Relaxed structures from a DFT study of these cases:
- pinacolborane adsorbed on amorphous Si3N4 with 4.3 NH2 and 4.3 NH per nm²
- the reaction N-H* + HBpin → N-B(pin)* + H2 (HBpin = pinacolborane) on amorphous Si3N4 with 4.3 NH2 and 4.3 NH per nm²

They can include metastable forms and reference structures, such as a clean host or a free molecule. Learned potentials proposed many of the starting structures, and made any amorphous part.

A slab (BC6H41N46O2Si31), relaxed in r2SCAN+rVV10 with the first 39 atoms held:
127
Lattice="10.7284 0 0 0.5929 10.8538 0 0 0 30" pbc="T T F"
H 2.188 4.547 6
H 5.754 2.33 6.18
H 10.494 4.26 6.169
H 3.997 7.335 6.398
H 6.981 8.052 6.418
H 3.483 2.948 6.589
H 6.258 10.457 6.727
H 5.228 4.858 6.786
Si 1.007 4.578 6.898
H 1.956 8.568 7.009
H 10.335 1.802 7.178
N 3.734 6.919 7.282
Si 5.192 1.868 7.478
N 3.711 2.662 7.536
N 8.811 6.255 7.483
H 2.967 10.382 7.474
N 5.474 0.144 7.553
H 8.732 0.884 7.606
H 11.187 8.916 7.608
N 0.959 6.191 7.706
Si 7.428 7.49 7.714
N 8.138 0.096 7.828
Si 4.791 5.75 7.882
Si 2.231 7.385 7.867
N 10.335 8.554 8.019
N 1.193 3.546 8.276
Si 10.277 6.88 8.401
N 3.258 10.443 8.433
Si 10.619 2.415 8.501
N 6.178 6.616 8.522
Si 6.696 0.455 8.708
N 6.376 2.136 8.84
Si 2.89 3.427 8.774
Si 9.291 9.658 8.783
Si 8.696 4.95 8.914
N 7.897 8.588 8.904
N 9.094 3.269 8.985
N 3.942 4.813 9.137
N 2.371 7.853 9.543
Si 2.256 0.792 9.615
N 0.536 1.141 9.57
Si 3.486 9.263 9.632
Si 7.494 3.03 9.844
N 9.806 5.958 9.79
N 7.276 4.743 9.894
N 3.085 2.254 9.984
N 4.979 8.629 10.005
Si 6.639 8.917 10.043
Si 6.426 6.204 10.217
N 7.103 10.53 10.344
N 9.644 10.517 10.323
Si 3.931 5.1 10.819
N 3.415 10.559 10.81
Si 10.523 0.264 10.911
Si 1.958 7.082 11.099
N 7.045 7.588 11.098
N 5.013 6.291 11.244
N 2.299 5.351 11.261
N 7.781 2.465 11.468
Si 10.024 5.751 11.455
Si 8.42 10.333 11.518
Si 3.675 2.445 11.596
N 4.659 3.789 11.576
Si 4.691 7.948 11.622
N 0.953 9.677 11.631
N 11.109 7.048 11.774
N 10.516 4.116 11.852
N 3.025 7.998 12.14
N 4.735 1.261 12.227
N 10.489 1.358 12.284
Si 9.412 2.756 12.3
Si 1.46 4.229 12.299
Si 4.364 10.707 12.269
N 8.952 8.858 12.393
N 2.234 2.71 12.536
H 5.031 4.049 12.483
N 8.726 6.026 12.53
Si 10.631 8.572 12.451
Si 6.434 1.775 12.559
Si 7.903 7.506 12.558
N 5.253 9.28 12.592
N 7.375 0.389 12.898
Si 2.136 9.367 12.857
Si 1.285 1.426 13.232
H 8.576 5.312 13.237
N 2.929 10.842 13.321
H 5.732 9.122 13.472
H 7.871 10.69 13.737
H 3.822 5.427 13.824
N 6.157 2.806 13.893
N 8.979 3.184 13.924
N 1.545 5.01 13.936
H 1.18 5.96 13.856
N 0.866 8.792 13.896
N 6.99 7.614 14.029
H 6.769 3.562 14.154
H 6.267 6.921 14.19
H 5.234 2.881 14.302
H 8.375 2.508 14.381
H 9.835 3.197 14.478
H 0.938 4.509 14.586
H 1.015 8.132 14.648
B 3.013 5.162 14.698
N 0.888 2.023 14.804
H 7.548 7.7 14.868
H 1.724 2.369 15.277
H 0.394 1.381 15.412
O 3.254 3.919 15.434
O 2.877 6.215 15.684
H 5.394 5.356 16.151
H 5.64 3.635 16.505
H 0.908 4.554 16.7
C 3.613 4.293 16.772
C 5.12 4.54 16.823
C 2.802 5.612 16.977
H 0.764 6.254 17.183
C 1.337 5.336 17.33
H 3.842 2.276 17.473
H 2.193 2.892 17.631
C 3.247 3.159 17.714
H 4.377 6.915 17.68
H 5.457 4.79 17.831
C 3.392 6.573 17.994
H 2.746 7.448 18.089
H 1.222 5.025 18.371
H 3.452 3.434 18.751
H 3.475 6.104 18.978

A slab (BC6H41N46O2Si31), relaxed in r2SCAN+rVV10 with the first 39 atoms held:
127
Lattice="10.7284 0 0 0.5929 10.8538 0 0 0 30" pbc="T T F"
H 2.188 4.547 6
H 5.754 2.33 6.18
H 10.494 4.26 6.169
H 3.997 7.335 6.398
H 6.981 8.052 6.418
H 3.483 2.948 6.589
H 6.258 10.457 6.727
H 5.228 4.858 6.786
Si 1.007 4.578 6.898
H 1.956 8.568 7.009
H 10.335 1.802 7.178
N 3.734 6.919 7.282
Si 5.192 1.868 7.478
N 3.711 2.662 7.536
N 8.811 6.255 7.483
H 2.967 10.382 7.474
N 5.474 0.144 7.553
H 8.732 0.884 7.606
H 11.187 8.916 7.608
N 0.959 6.191 7.706
Si 7.428 7.49 7.714
N 8.138 0.096 7.828
Si 4.791 5.75 7.882
Si 2.231 7.385 7.867
N 10.335 8.554 8.019
N 1.193 3.546 8.276
Si 10.277 6.88 8.401
N 3.258 10.443 8.433
Si 10.619 2.415 8.501
N 6.178 6.616 8.522
Si 6.696 0.455 8.708
N 6.376 2.136 8.84
Si 2.89 3.427 8.774
Si 9.291 9.658 8.783
Si 8.696 4.95 8.914
N 7.897 8.588 8.904
N 9.094 3.269 8.985
N 3.942 4.813 9.137
N 2.371 7.853 9.543
Si 2.257 0.792 9.615
N 0.537 1.139 9.568
Si 3.487 9.263 9.632
Si 7.493 3.031 9.844
N 9.806 5.958 9.789
N 7.277 4.744 9.894
N 3.082 2.255 9.986
N 4.98 8.627 10.005
Si 6.639 8.917 10.043
Si 6.426 6.204 10.217
N 7.103 10.53 10.344
N 9.644 10.519 10.321
Si 3.933 5.097 10.82
N 3.419 10.56 10.809
Si 10.525 0.263 10.909
Si 1.961 7.081 11.099
N 7.045 7.589 11.099
N 5.014 6.289 11.246
N 2.302 5.35 11.266
N 7.781 2.467 11.469
Si 10.024 5.751 11.452
Si 8.421 10.335 11.517
Si 3.676 2.447 11.598
N 4.668 3.784 11.567
Si 4.693 7.947 11.623
N 0.956 9.677 11.628
N 10.515 4.114 11.845
N 11.11 7.047 11.772
N 3.027 7.997 12.139
N 4.736 1.264 12.234
N 10.492 1.359 12.28
Si 9.413 2.755 12.297
Si 1.455 4.232 12.301
Si 4.366 10.707 12.27
Si 10.635 8.572 12.448
N 8.957 8.861 12.388
N 2.239 2.717 12.546
H 5.037 4.044 12.476
N 8.726 6.025 12.528
Si 6.435 1.778 12.561
Si 7.91 7.51 12.556
N 5.253 9.28 12.592
N 7.375 0.39 12.898
Si 2.138 9.366 12.857
Si 1.287 1.425 13.231
H 8.583 5.316 13.24
N 2.929 10.841 13.318
H 5.747 9.123 13.464
H 7.878 10.692 13.739
H 3.802 5.228 13.809
H 1.136 5.979 13.835
N 6.169 2.819 13.89
N 8.987 3.181 13.924
N 1.501 5.03 13.934
N 0.869 8.789 13.894
N 7.008 7.63 14.031
H 6.795 3.562 14.152
H 6.308 6.923 14.224
H 5.267 2.873 14.343
H 8.383 2.503 14.378
H 9.847 3.181 14.473
H 0.888 4.539 14.586
H 1.029 8.127 14.642
B 2.956 5.17 14.689
N 0.884 2.02 14.8
H 7.569 7.761 14.863
H 1.708 2.383 15.279
H 0.391 1.378 15.409
O 2.834 6.355 15.524
O 3.158 4.039 15.592
H 5.377 5.55 15.907
H 5.134 7.266 16.296
C 4.959 6.245 16.639
C 3.448 6.038 16.77
C 3.082 4.527 16.941
H 0.95 4.956 16.896
H 1.367 3.3 17.374
H 5.046 3.724 17.367
C 1.657 4.348 17.465
H 5.478 6.103 17.589
H 3.209 7.985 17.635
C 4.046 3.728 17.8
C 2.894 6.96 17.841
H 3.706 2.693 17.871
H 1.805 6.938 17.853
H 1.575 4.629 18.517
H 4.101 4.137 18.812
H 3.264 6.682 18.831

A slab (BC6H41N46O2Si31), relaxed in r2SCAN+rVV10 with the first 39 atoms held:
127
Lattice="10.7284 0 0 0.5929 10.8538 0 0 0 30" pbc="T T F"
H 2.188 4.547 6
H 5.754 2.33 6.18
H 10.494 4.26 6.169
H 3.997 7.335 6.398
H 6.981 8.052 6.418
H 3.483 2.948 6.589
H 6.258 10.457 6.727
H 5.228 4.858 6.786
Si 1.007 4.578 6.898
H 1.956 8.568 7.009
H 10.335 1.802 7.178
N 3.734 6.919 7.282
Si 5.192 1.868 7.478
N 3.711 2.662 7.536
N 8.811 6.255 7.483
H 2.967 10.382 7.474
N 5.474 0.144 7.553
H 8.732 0.884 7.606
H 11.187 8.916 7.608
N 0.959 6.191 7.706
Si 7.428 7.49 7.714
N 8.138 0.096 7.828
Si 4.791 5.75 7.882
Si 2.231 7.385 7.867
N 10.335 8.554 8.019
N 1.193 3.546 8.276
Si 10.277 6.88 8.401
N 3.258 10.443 8.433
Si 10.619 2.415 8.501
N 6.178 6.616 8.522
Si 6.696 0.455 8.708
N 6.376 2.136 8.84
Si 2.89 3.427 8.774
Si 9.291 9.658 8.783
Si 8.696 4.95 8.914
N 7.897 8.588 8.904
N 9.094 3.269 8.985
N 3.942 4.813 9.137
N 2.371 7.853 9.543
Si 2.253 0.797 9.611
N 0.533 1.135 9.559
Si 3.482 9.262 9.633
Si 7.498 3.03 9.836
N 9.806 5.957 9.786
N 7.27 4.738 9.883
N 3.071 2.26 9.996
N 4.981 8.649 10.036
Si 6.647 8.908 10.042
Si 6.427 6.199 10.218
N 7.097 10.527 10.347
N 9.638 10.52 10.319
Si 3.915 5.1 10.822
N 3.405 10.562 10.808
Si 10.519 0.266 10.897
Si 1.955 7.066 11.106
N 7.051 7.581 11.087
N 5.01 6.286 11.243
N 2.287 5.345 11.268
Si 10.028 5.739 11.449
N 7.793 2.459 11.455
Si 8.416 10.338 11.515
Si 3.652 2.447 11.618
N 4.626 3.793 11.594
Si 4.703 7.939 11.632
N 0.953 9.675 11.608
N 10.53 4.112 11.84
N 11.098 7.053 11.767
N 4.742 1.263 12.225
N 3.029 7.985 12.153
Si 4.378 10.7 12.243
N 10.486 1.351 12.271
Si 9.436 2.77 12.278
Si 1.469 4.259 12.399
Si 10.612 8.577 12.422
N 8.933 8.863 12.379
Si 6.449 1.78 12.534
H 5.086 4.019 12.471
N 8.694 5.994 12.487
N 2.226 2.689 12.585
Si 7.902 7.492 12.562
N 5.27 9.266 12.632
Si 2.133 9.36 12.829
N 7.39 0.402 12.904
Si 1.274 1.391 13.227
H 8.65 5.355 13.272
N 2.951 10.814 13.322
H 5.238 9.111 13.636
H 7.811 10.668 13.708
N 6.192 2.895 13.806
N 9.013 3.171 13.921
N 0.844 8.818 13.873
N 1.616 4.973 13.963
H 1.252 5.909 14.078
N 7.132 7.438 14.092
H 6.945 3.459 14.17
H 8.588 2.393 14.415
H 5.401 2.79 14.421
H 9.861 3.403 14.431
H 6.674 6.578 14.357
H 6.708 8.228 14.548
H 0.92 8.145 14.622
H 1.372 4.384 14.748
N 0.801 1.804 14.844
H 10.744 1.258 15.179
H 4.877 0.765 15.358
H 3.141 7.738 15.371
H 1.56 1.684 15.507
H 4.58 6.768 15.649
O 5.145 9.421 15.658
H 2.196 9.805 15.851
B 4.969 10.74 15.98
C 3.86 7.432 16.13
C 4.573 8.619 16.743
H 3.338 6.857 16.898
C 2.215 9.663 16.931
H 6.446 7.606 16.965
O 3.629 0.086 17.097
H 1.687 8.739 17.178
H 1.676 10.494 17.39
C 3.636 9.651 17.468
C 5.751 8.165 17.593
H 6.285 9.018 18.013
H 5.425 7.518 18.409
C 3.634 9.547 18.98
H 3.255 8.572 19.293
H 4.629 9.685 19.397
H 2.979 10.314 19.393

A slab (BC6H41N46O2Si31), relaxed in r2SCAN+rVV10 with the first 39 atoms held:
127
Lattice="10.7284 0 0 0.5929 10.8538 0 0 0 30" pbc="T T F"
H 2.188 4.547 6
H 5.754 2.33 6.18
H 10.494 4.26 6.169
H 3.997 7.335 6.398
H 6.981 8.052 6.418
H 3.483 2.948 6.589
H 6.258 10.457 6.727
H 5.228 4.858 6.786
Si 1.007 4.578 6.898
H 1.956 8.568 7.009
H 10.335 1.802 7.178
N 3.734 6.919 7.282
Si 5.192 1.868 7.478
N 3.711 2.662 7.536
N 8.811 6.255 7.483
H 2.967 10.382 7.474
N 5.474 0.144 7.553
H 8.732 0.884 7.606
H 11.187 8.916 7.608
N 0.959 6.191 7.706
Si 7.428 7.49 7.714
N 8.138 0.096 7.828
Si 4.791 5.75 7.882
Si 2.231 7.385 7.867
N 10.335 8.554 8.019
N 1.193 3.546 8.276
Si 10.277 6.88 8.401
N 3.258 10.443 8.433
Si 10.619 2.415 8.501
N 6.178 6.616 8.522
Si 6.696 0.455 8.708
N 6.376 2.136 8.84
Si 2.89 3.427 8.774
Si 9.291 9.658 8.783
Si 8.696 4.95 8.914
N 7.897 8.588 8.904
N 9.094 3.269 8.985
N 3.942 4.813 9.137
N 2.371 7.853 9.543
Si 2.255 0.796 9.612
N 0.534 1.135 9.562
Si 3.484 9.261 9.633
Si 7.497 3.03 9.836
N 9.805 5.958 9.786
N 7.27 4.738 9.882
N 3.074 2.261 9.996
N 4.981 8.641 10.03
Si 6.646 8.91 10.043
Si 6.429 6.2 10.218
N 7.098 10.528 10.344
N 9.639 10.519 10.319
Si 3.916 5.103 10.82
N 3.412 10.561 10.806
Si 10.519 0.266 10.9
Si 1.956 7.069 11.106
N 7.052 7.583 11.09
N 5.014 6.284 11.248
N 2.29 5.348 11.268
Si 10.027 5.739 11.449
N 7.788 2.465 11.458
Si 8.416 10.336 11.516
Si 3.649 2.449 11.619
N 4.63 3.794 11.596
Si 4.703 7.939 11.631
N 0.953 9.677 11.615
N 10.531 4.113 11.837
N 11.1 7.052 11.767
N 4.735 1.266 12.23
N 3.031 7.99 12.151
N 10.479 1.354 12.273
Si 9.431 2.776 12.278
Si 4.37 10.707 12.251
Si 1.467 4.264 12.398
Si 10.62 8.574 12.428
N 8.941 8.864 12.386
Si 6.445 1.773 12.533
H 5.07 4.047 12.471
N 8.69 5.991 12.484
N 2.223 2.694 12.583
Si 7.909 7.495 12.561
N 5.273 9.279 12.61
Si 2.135 9.363 12.837
N 7.381 0.397 12.898
Si 1.269 1.397 13.225
H 8.657 5.359 13.276
N 2.941 10.825 13.314
H 5.448 9.128 13.594
H 7.767 10.674 13.703
N 6.194 2.817 13.87
N 9.001 3.194 13.911
N 0.854 8.809 13.88
N 1.62 4.978 13.958
H 6.855 3.53 14.139
H 1.298 5.929 14.066
N 7.133 7.501 14.085
H 5.293 2.88 14.313
H 8.516 2.451 14.402
H 9.849 3.381 14.44
H 6.566 6.729 14.399
H 0.965 8.13 14.62
H 6.976 8.34 14.623
H 1.353 4.406 14.747
N 0.796 1.827 14.838
H 10.768 1.252 15.192
H 8.709 0.302 15.424
H 9.464 9.41 15.448
H 1.569 1.743 15.489
H 4.156 0.027 15.608
O 6.873 10.156 15.678
H 7.257 1.991 16.099
C 9.256 10.281 16.072
B 5.793 10.84 16.175
H 7.937 8.007 16.708
C 7.902 10.146 16.732
H 10.044 10.352 16.826
C 7.463 1.828 17.158
H 8.54 1.87 17.327
O 5.436 0.588 17.37
C 7.78 8.803 17.436
C 6.874 0.504 17.622
H 6.993 2.637 17.719
H 6.793 8.678 17.884
H 8.533 8.704 18.22
C 7.092 0.31 19.107
H 8.155 0.183 19.322
H 7.146 10.297 19.483
H 6.742 1.193 19.642

A slab (BC6H41N46O2Si31), relaxed in r2SCAN+rVV10 with the first 39 atoms held:
127
Lattice="10.7284 0 0 0.5929 10.8538 0 0 0 30" pbc="T T F"
H 2.188 4.547 6
H 5.754 2.33 6.18
H 10.494 4.26 6.169
H 3.997 7.335 6.398
H 6.981 8.052 6.418
H 3.483 2.948 6.589
H 6.258 10.457 6.727
H 5.228 4.858 6.786
Si 1.007 4.578 6.898
H 1.956 8.568 7.009
H 10.335 1.802 7.178
N 3.734 6.919 7.282
Si 5.192 1.868 7.478
N 3.711 2.662 7.536
N 8.811 6.255 7.483
H 2.967 10.382 7.474
N 5.474 0.144 7.553
H 8.732 0.884 7.606
H 11.187 8.916 7.608
N 0.959 6.191 7.706
Si 7.428 7.49 7.714
N 8.138 0.096 7.828
Si 4.791 5.75 7.882
Si 2.231 7.385 7.867
N 10.335 8.554 8.019
N 1.193 3.546 8.276
Si 10.277 6.88 8.401
N 3.258 10.443 8.433
Si 10.619 2.415 8.501
N 6.178 6.616 8.522
Si 6.696 0.455 8.708
N 6.376 2.136 8.84
Si 2.89 3.427 8.774
Si 9.291 9.658 8.783
Si 8.696 4.95 8.914
N 7.897 8.588 8.904
N 9.094 3.269 8.985
N 3.942 4.813 9.137
N 2.371 7.853 9.543
Si 2.256 0.792 9.616
N 0.536 1.141 9.57
Si 3.486 9.263 9.632
Si 7.493 3.031 9.844
N 9.806 5.958 9.79
N 7.276 4.744 9.893
N 3.084 2.254 9.984
N 4.979 8.628 10.005
Si 6.639 8.917 10.043
Si 6.426 6.204 10.217
N 7.103 10.53 10.344
N 9.644 10.517 10.322
Si 3.932 5.099 10.819
N 3.415 10.559 10.81
Si 10.523 0.265 10.911
Si 1.959 7.082 11.099
N 7.046 7.589 11.098
N 5.013 6.291 11.245
N 2.3 5.351 11.261
N 7.781 2.466 11.468
Si 10.023 5.751 11.454
Si 8.42 10.333 11.518
Si 3.675 2.445 11.597
N 4.661 3.787 11.573
Si 4.691 7.947 11.623
N 0.953 9.677 11.629
N 11.109 7.047 11.775
N 10.516 4.116 11.852
N 3.025 7.998 12.14
N 4.735 1.262 12.228
N 10.49 1.359 12.284
Si 9.412 2.756 12.3
Si 1.46 4.231 12.3
Si 4.364 10.707 12.269
Si 10.632 8.572 12.45
N 8.954 8.859 12.392
N 2.236 2.712 12.538
H 5.032 4.048 12.481
N 8.723 6.023 12.528
Si 6.434 1.776 12.558
Si 7.905 7.507 12.558
N 5.252 9.28 12.591
N 7.375 0.39 12.898
Si 2.137 9.368 12.856
Si 1.286 1.427 13.234
H 8.583 5.316 13.243
N 2.928 10.842 13.32
H 5.734 9.122 13.47
H 7.873 10.691 13.737
H 3.831 5.375 13.817
H 1.188 5.971 13.847
N 6.16 2.809 13.891
N 8.981 3.185 13.926
N 1.544 5.018 13.934
N 0.867 8.791 13.895
N 6.998 7.623 14.03
H 6.775 3.562 14.153
H 6.289 6.922 14.214
H 5.242 2.878 14.309
H 8.377 2.509 14.382
H 9.839 3.192 14.477
H 0.932 4.527 14.586
H 1.018 8.132 14.647
B 3.014 5.156 14.696
N 0.888 2.025 14.805
H 7.557 7.749 14.864
H 1.719 2.382 15.278
H 0.397 1.383 15.415
O 3.218 3.926 15.463
O 2.908 6.238 15.653
H 5.407 5.303 16.156
H 5.588 3.585 16.553
H 0.887 4.676 16.716
C 3.584 4.321 16.794
C 5.099 4.515 16.846
C 2.818 5.673 16.962
H 0.806 6.391 17.158
C 1.346 5.458 17.326
H 3.742 2.318 17.548
H 4.438 6.941 17.622
H 2.113 2.993 17.678
C 3.174 3.226 17.762
H 5.439 4.777 17.849
C 3.443 6.643 17.95
H 2.828 7.542 18.016
H 1.224 5.176 18.374
H 3.383 3.52 18.793
H 3.513 6.203 18.948

A slab (BC6H41N46O2Si31), relaxed in r2SCAN+rVV10 with the first 39 atoms held:
127
Lattice="10.7284 0 0 0.5929 10.8538 0 0 0 30" pbc="T T F"
H 2.188 4.547 6
H 5.754 2.33 6.18
H 10.494 4.26 6.169
H 3.997 7.335 6.398
H 6.981 8.052 6.418
H 3.483 2.948 6.589
H 6.258 10.457 6.727
H 5.228 4.858 6.786
Si 1.007 4.578 6.898
H 1.956 8.568 7.009
H 10.335 1.802 7.178
N 3.734 6.919 7.282
Si 5.192 1.868 7.478
N 3.711 2.662 7.536
N 8.811 6.255 7.483
H 2.967 10.382 7.474
N 5.474 0.144 7.553
H 8.732 0.884 7.606
H 11.187 8.916 7.608
N 0.959 6.191 7.706
Si 7.428 7.49 7.714
N 8.138 0.096 7.828
Si 4.791 5.75 7.882
Si 2.231 7.385 7.867
N 10.335 8.554 8.019
N 1.193 3.546 8.276
Si 10.277 6.88 8.401
N 3.258 10.443 8.433
Si 10.619 2.415 8.501
N 6.178 6.616 8.522
Si 6.696 0.455 8.708
N 6.376 2.136 8.84
Si 2.89 3.427 8.774
Si 9.291 9.658 8.783
Si 8.696 4.95 8.914
N 7.897 8.588 8.904
N 9.094 3.269 8.985
N 3.942 4.813 9.137
N 2.371 7.853 9.543
Si 2.264 0.796 9.616
N 0.542 1.141 9.563
Si 3.485 9.262 9.632
Si 7.496 3.03 9.838
N 9.804 5.959 9.786
N 7.273 4.74 9.89
N 3.08 2.263 9.998
N 4.98 8.627 10.003
Si 6.639 8.916 10.041
Si 6.425 6.2 10.216
N 7.101 10.531 10.343
N 9.647 10.527 10.312
Si 3.917 5.097 10.822
N 3.429 10.562 10.808
Si 10.526 0.271 10.897
Si 1.962 7.071 11.1
N 7.037 7.588 11.1
N 5.012 6.282 11.243
N 2.295 5.347 11.279
Si 10.039 5.742 11.448
N 7.785 2.463 11.46
Si 8.425 10.345 11.505
Si 3.652 2.445 11.624
N 4.632 3.792 11.603
Si 4.699 7.941 11.617
N 0.969 9.69 11.615
N 10.531 4.113 11.832
N 11.107 7.057 11.755
N 3.031 7.997 12.132
N 4.739 1.266 12.243
N 10.476 1.358 12.271
Si 9.43 2.777 12.277
Si 4.376 10.702 12.266
Si 1.467 4.259 12.399
Si 10.636 8.582 12.413
N 8.96 8.87 12.36
Si 6.445 1.776 12.546
H 5.068 4.044 12.481
N 8.719 6.016 12.503
Si 7.93 7.512 12.539
N 2.222 2.69 12.582
N 5.262 9.273 12.593
N 7.385 0.393 12.895
Si 2.143 9.357 12.851
Si 1.267 1.393 13.224
H 8.612 5.334 13.246
N 2.942 10.827 13.323
H 5.755 9.104 13.462
H 7.853 10.677 13.719
N 6.2 2.82 13.879
N 8.999 3.215 13.905
N 0.844 8.804 13.876
N 1.603 4.956 13.971
H 1.32 5.919 14.091
H 4.412 6.076 14.072
N 7.104 7.668 14.063
H 6.856 3.53 14.161
H 5.306 2.864 14.339
H 8.511 2.488 14.417
H 9.843 3.425 14.428
H 6.629 6.852 14.428
H 1.01 8.075 14.554
H 1.297 4.379 14.744
N 0.778 1.817 14.836
H 7.709 8.03 14.79
B 4.18 6.613 15.103
H 10.707 1.282 15.156
O 3.244 7.596 15.261
H 1.526 1.68 15.505
H 5.624 8.886 16.16
O 4.869 6.332 16.253
H 1.887 9.585 16.444
H 3.604 9.949 16.375
H 1.057 7.314 16.661
C 3.131 7.86 16.69
C 2.857 9.339 16.88
H 2.138 5.961 17.024
C 5.595 8.428 17.15
C 1.963 7.024 17.197
C 4.513 7.361 17.226
H 6.563 7.961 17.341
H 5.435 9.209 17.894
H 2.84 9.593 17.942
H 1.79 7.187 18.262
H 3.821 5.864 18.629
C 4.478 6.731 18.603
H 5.482 6.408 18.881
H 4.136 7.456 19.345

A slab (BC6H39N46O2Si31), relaxed in r2SCAN+rVV10 with the first 39 atoms held:
125
Lattice="10.7284 0 0 0.5929 10.8538 0 0 0 30" pbc="T T F"
H 2.188 4.547 6
H 5.754 2.33 6.18
H 10.494 4.261 6.169
H 3.997 7.335 6.398
H 6.981 8.052 6.417
H 3.483 2.948 6.589
H 6.258 10.457 6.727
H 5.228 4.859 6.786
Si 1.007 4.577 6.898
H 1.956 8.568 7.009
H 10.335 1.802 7.178
N 3.734 6.919 7.282
Si 5.192 1.868 7.478
N 3.711 2.662 7.536
N 8.811 6.255 7.483
H 2.967 10.382 7.474
N 5.474 0.144 7.553
H 8.732 0.884 7.606
H 11.187 8.916 7.608
N 0.959 6.191 7.706
Si 7.428 7.49 7.714
N 8.138 0.096 7.828
Si 4.791 5.75 7.882
Si 2.231 7.385 7.867
N 10.335 8.554 8.019
N 1.193 3.546 8.275
Si 10.277 6.88 8.401
N 3.258 10.443 8.433
Si 10.619 2.415 8.501
N 6.178 6.616 8.522
Si 6.697 0.455 8.707
N 6.376 2.136 8.839
Si 2.889 3.427 8.774
Si 9.291 9.658 8.783
Si 8.696 4.95 8.914
N 7.897 8.588 8.904
N 9.094 3.269 8.985
N 3.942 4.813 9.137
N 2.371 7.853 9.543
Si 2.264 0.795 9.617
N 0.543 1.139 9.558
Si 3.487 9.26 9.63
Si 7.495 3.03 9.839
N 9.802 5.957 9.779
N 7.275 4.742 9.893
N 3.072 2.268 10.005
N 4.982 8.624 10.001
Si 6.64 8.918 10.041
Si 6.426 6.201 10.216
N 7.104 10.532 10.343
N 9.648 10.527 10.313
Si 3.925 5.094 10.825
N 3.433 10.56 10.806
Si 10.529 0.274 10.897
Si 1.968 7.07 11.107
N 7.042 7.589 11.099
N 5.016 6.283 11.249
N 2.311 5.344 11.311
Si 10.04 5.747 11.435
N 7.782 2.465 11.462
Si 8.428 10.344 11.508
Si 3.653 2.454 11.628
N 4.652 3.789 11.597
Si 4.704 7.944 11.618
N 0.97 9.694 11.616
N 11.103 7.068 11.717
N 10.517 4.108 11.806
N 3.038 7.998 12.141
N 4.735 1.27 12.243
N 10.492 1.364 12.266
Si 9.424 2.769 12.277
Si 4.376 10.705 12.265
Si 1.429 4.259 12.389
Si 10.646 8.576 12.41
N 8.969 8.872 12.366
Si 6.44 1.777 12.549
H 5.042 4.064 12.491
N 8.741 6.026 12.511
Si 7.94 7.515 12.534
N 2.237 2.723 12.611
N 5.263 9.277 12.591
Si 2.143 9.364 12.844
N 7.379 0.392 12.893
Si 1.275 1.408 13.237
H 8.59 5.313 13.219
N 2.941 10.833 13.315
H 5.795 9.132 13.442
H 7.881 10.693 13.732
N 6.197 2.805 13.899
N 9.009 3.2 13.911
N 0.865 8.777 13.873
N 1.23 4.976 13.96
N 7.077 7.646 14.035
H 6.824 3.557 14.136
H 10.991 5.111 14.222
H 5.273 2.915 14.286
H 6.495 6.854 14.273
H 8.423 2.511 14.372
H 9.875 3.208 14.453
H 0.986 8.021 14.535
N 0.751 1.809 14.833
H 7.673 7.85 14.828
O 3.5 5.183 14.943
H 4.679 7.466 14.894
B 2.118 5.253 15.01
H 0.136 1.11 15.233
H 1.511 1.968 15.483
H 3.127 7.788 15.646
H 6.07 5.473 15.787
C 4.108 7.339 15.811
C 3.98 5.856 16.141
O 1.667 5.646 16.264
C 5.311 5.254 16.541
H 5.245 4.172 16.642
H 4.61 7.887 16.611
H 3.032 3.445 16.98
C 2.815 5.596 17.143
H 5.654 5.675 17.488
C 2.864 4.199 17.751
H 2.454 7.625 17.804
H 1.909 3.993 18.234
C 2.655 6.643 18.226
H 3.657 4.114 18.496
H 3.558 6.702 18.839
H 1.821 6.373 18.875
